Relaxed surfaces of Pd5B2 (C2/c)

Miller indices refer to the conventional cell with roughly a = 12.9 Å, b = 5.0 Å, c = 5.5 Å, beta = 97.0°. A slab's termination, or an adsorbate's site, needn't be the most stable one. Unless it was free, the lattice is the bulk crystal's, which may come from another functional.

A (100) slab with O added as an adsorbate (16 B, 1 O and 40 Pd atoms), relaxed in RPBE with the first 42 atoms held:
57
Lattice="5.5687 0 0 0 10.0379 0 0 0 27.2653" pbc="T T F"
Pd 1.343 7.147 5.91
Pd 4.128 7.91 5.91
Pd 4.975 0.391 7.162
Pd 2.191 4.628 7.162
Pd 4.939 5.557 7.194
B 2.976 6.657 7.234
B 0.192 8.4 7.234
Pd 2.154 9.5 7.194
B 3.122 1.24 7.614
B 0.338 3.779 7.614
Pd 1.36 2.109 8.351
Pd 4.144 2.91 8.351
Pd 1.42 7.142 8.656
Pd 4.204 7.915 8.656
Pd 3.349 0.45 9.655
Pd 0.564 4.569 9.655
Pd 3.376 5.354 9.656
Pd 0.592 9.703 9.656
B 1.742 6.039 10.865
B 4.526 9.018 10.865
B 1.719 0.997 10.966
B 4.503 4.022 10.966
Pd 5.377 2.069 11.087
Pd 2.592 2.95 11.087
Pd 5.392 7.068 11.124
Pd 2.608 7.989 11.124
Pd 3.377 0.341 12.383
Pd 0.593 4.678 12.383
Pd 3.377 5.362 12.383
Pd 0.593 9.695 12.383
Pd 1.363 7.068 13.641
Pd 4.147 7.989 13.641
Pd 1.378 2.069 13.678
Pd 4.162 2.95 13.678
B 5.036 0.997 13.8
B 2.252 4.022 13.8
B 5.013 6.039 13.9
B 2.229 9.018 13.9
Pd 3.406 0.45 15.11
Pd 0.622 4.569 15.11
Pd 3.379 5.354 15.11
Pd 0.594 9.703 15.11
Pd 5.343 7.134 16.11
Pd 2.54 7.921 16.09
Pd 5.386 2.153 16.31
Pd 2.622 2.943 16.427
B 3.666 1.29 17.105
B 3.724 6.611 17.511
B 0.985 8.49 17.476
Pd 1.778 0.527 17.613
Pd 4.639 4.754 17.647
Pd 1.919 5.551 17.575
Pd 4.592 9.543 17.555
B 1.08 2.937 17.881
Pd 5.432 7.234 18.822
Pd 2.619 7.991 18.811
O 0.745 3.539 18.958

A (100) slab (16 B and 40 Pd atoms), relaxed in RPBE with the first 42 atoms held:
56
Lattice="5.5687 0 0 0 10.0379 0 0 0 27.2653" pbc="T T F"
Pd 1.343 7.147 5.91
Pd 4.128 7.91 5.91
Pd 4.975 0.391 7.162
Pd 2.191 4.628 7.162
Pd 4.939 5.557 7.194
B 2.976 6.657 7.234
B 0.192 8.4 7.234
Pd 2.154 9.5 7.194
B 3.122 1.24 7.614
B 0.338 3.779 7.614
Pd 1.36 2.109 8.351
Pd 4.144 2.91 8.351
Pd 1.42 7.142 8.656
Pd 4.204 7.915 8.656
Pd 3.349 0.45 9.655
Pd 0.564 4.569 9.655
Pd 3.376 5.354 9.656
Pd 0.592 9.703 9.656
B 1.742 6.039 10.865
B 4.526 9.018 10.865
B 1.719 0.997 10.966
B 4.503 4.022 10.966
Pd 5.377 2.069 11.087
Pd 2.592 2.95 11.087
Pd 5.392 7.068 11.124
Pd 2.608 7.989 11.124
Pd 3.377 0.341 12.383
Pd 0.593 4.678 12.383
Pd 3.377 5.362 12.383
Pd 0.593 9.695 12.383
Pd 1.363 7.068 13.641
Pd 4.147 7.989 13.641
Pd 1.378 2.069 13.678
Pd 4.162 2.95 13.678
B 5.036 0.997 13.8
B 2.252 4.022 13.8
B 5.013 6.039 13.9
B 2.229 9.018 13.9
Pd 3.406 0.45 15.11
Pd 0.622 4.569 15.11
Pd 3.379 5.354 15.11
Pd 0.594 9.703 15.11
Pd 5.336 7.138 16.109
Pd 2.55 7.918 16.112
Pd 5.398 2.104 16.423
Pd 2.613 2.911 16.423
B 3.63 1.236 17.154
B 0.85 3.775 17.152
B 3.775 6.654 17.529
B 0.993 8.401 17.533
Pd 1.778 0.391 17.607
Pd 4.566 4.625 17.606
Pd 1.817 5.558 17.575
Pd 4.598 9.496 17.571
Pd 5.405 7.143 18.855
Pd 2.622 7.912 18.859

A (100) slab with CO added as an adsorbate (16 B, 1 C, 1 O and 40 Pd atoms), relaxed in RPBE with the first 42 atoms held:
58
Lattice="5.5687 0 0 0 10.0379 0 0 0 27.2653" pbc="T T F"
Pd 1.343 7.147 5.91
Pd 4.128 7.91 5.91
Pd 4.975 0.391 7.162
Pd 2.191 4.628 7.162
Pd 4.939 5.557 7.194
B 2.976 6.657 7.234
B 0.192 8.4 7.234
Pd 2.154 9.5 7.194
B 3.122 1.24 7.614
B 0.338 3.779 7.614
Pd 1.36 2.109 8.351
Pd 4.144 2.91 8.351
Pd 1.42 7.142 8.656
Pd 4.204 7.915 8.656
Pd 3.349 0.45 9.655
Pd 0.564 4.569 9.655
Pd 3.376 5.354 9.656
Pd 0.592 9.703 9.656
B 1.742 6.039 10.865
B 4.526 9.018 10.865
B 1.719 0.997 10.966
B 4.503 4.022 10.966
Pd 5.377 2.069 11.087
Pd 2.592 2.95 11.087
Pd 5.392 7.068 11.124
Pd 2.608 7.989 11.124
Pd 3.377 0.341 12.383
Pd 0.593 4.678 12.383
Pd 3.377 5.362 12.383
Pd 0.593 9.695 12.383
Pd 1.363 7.068 13.641
Pd 4.147 7.989 13.641
Pd 1.378 2.069 13.678
Pd 4.162 2.95 13.678
B 5.036 0.997 13.8
B 2.252 4.022 13.8
B 5.013 6.039 13.9
B 2.229 9.018 13.9
Pd 3.406 0.45 15.11
Pd 0.622 4.569 15.11
Pd 3.379 5.354 15.11
Pd 0.594 9.703 15.11
Pd 5.346 7.131 16.083
Pd 2.553 7.907 16.19
Pd 5.388 2.113 16.385
Pd 2.605 2.917 16.386
B 3.621 1.269 17.142
B 0.849 3.766 17.153
B 3.793 6.599 17.467
B 0.936 8.463 17.474
Pd 1.764 0.431 17.61
Pd 4.556 4.591 17.606
Pd 1.813 5.54 17.574
Pd 4.575 9.523 17.553
Pd 5.371 7.174 18.804
Pd 2.59 7.94 18.925
C 2.478 7.97 20.856
O 2.422 7.942 22.008

A (100) slab with CO added as an adsorbate (16 B, 1 C, 1 O and 40 Pd atoms), relaxed in RPBE with the first 42 atoms held:
58
Lattice="5.5687 0 0 0 10.0379 0 0 0 27.2653" pbc="T T F"
Pd 1.343 7.147 5.91
Pd 4.128 7.91 5.91
Pd 4.975 0.391 7.162
Pd 2.191 4.628 7.162
Pd 4.939 5.557 7.194
B 2.976 6.657 7.234
B 0.192 8.4 7.234
Pd 2.154 9.5 7.194
B 3.122 1.24 7.614
B 0.338 3.779 7.614
Pd 1.36 2.109 8.351
Pd 4.144 2.91 8.351
Pd 1.42 7.142 8.656
Pd 4.204 7.915 8.656
Pd 3.349 0.45 9.655
Pd 0.564 4.569 9.655
Pd 3.376 5.354 9.656
Pd 0.592 9.703 9.656
B 1.742 6.039 10.865
B 4.526 9.018 10.865
B 1.719 0.997 10.966
B 4.503 4.022 10.966
Pd 5.377 2.069 11.087
Pd 2.592 2.95 11.087
Pd 5.392 7.068 11.124
Pd 2.608 7.989 11.124
Pd 3.377 0.341 12.383
Pd 0.593 4.678 12.383
Pd 3.377 5.362 12.383
Pd 0.593 9.695 12.383
Pd 1.363 7.068 13.641
Pd 4.147 7.989 13.641
Pd 1.378 2.069 13.678
Pd 4.162 2.95 13.678
B 5.036 0.997 13.8
B 2.252 4.022 13.8
B 5.013 6.039 13.9
B 2.229 9.018 13.9
Pd 3.406 0.45 15.11
Pd 0.622 4.569 15.11
Pd 3.379 5.354 15.11
Pd 0.594 9.703 15.11
Pd 5.343 7.14 16.121
Pd 2.563 7.911 16.134
Pd 5.385 2.105 16.399
Pd 2.615 2.913 16.395
B 0.852 3.758 17.149
B 3.626 1.248 17.15
B 0.956 8.485 17.428
B 3.778 6.653 17.511
Pd 1.752 0.434 17.602
Pd 4.578 4.625 17.6
Pd 1.84 5.521 17.571
Pd 4.539 9.471 17.567
Pd 5.452 7.162 18.87
Pd 2.508 7.92 18.915
C 1.264 7.143 20.423
O 1.392 6.79 21.528
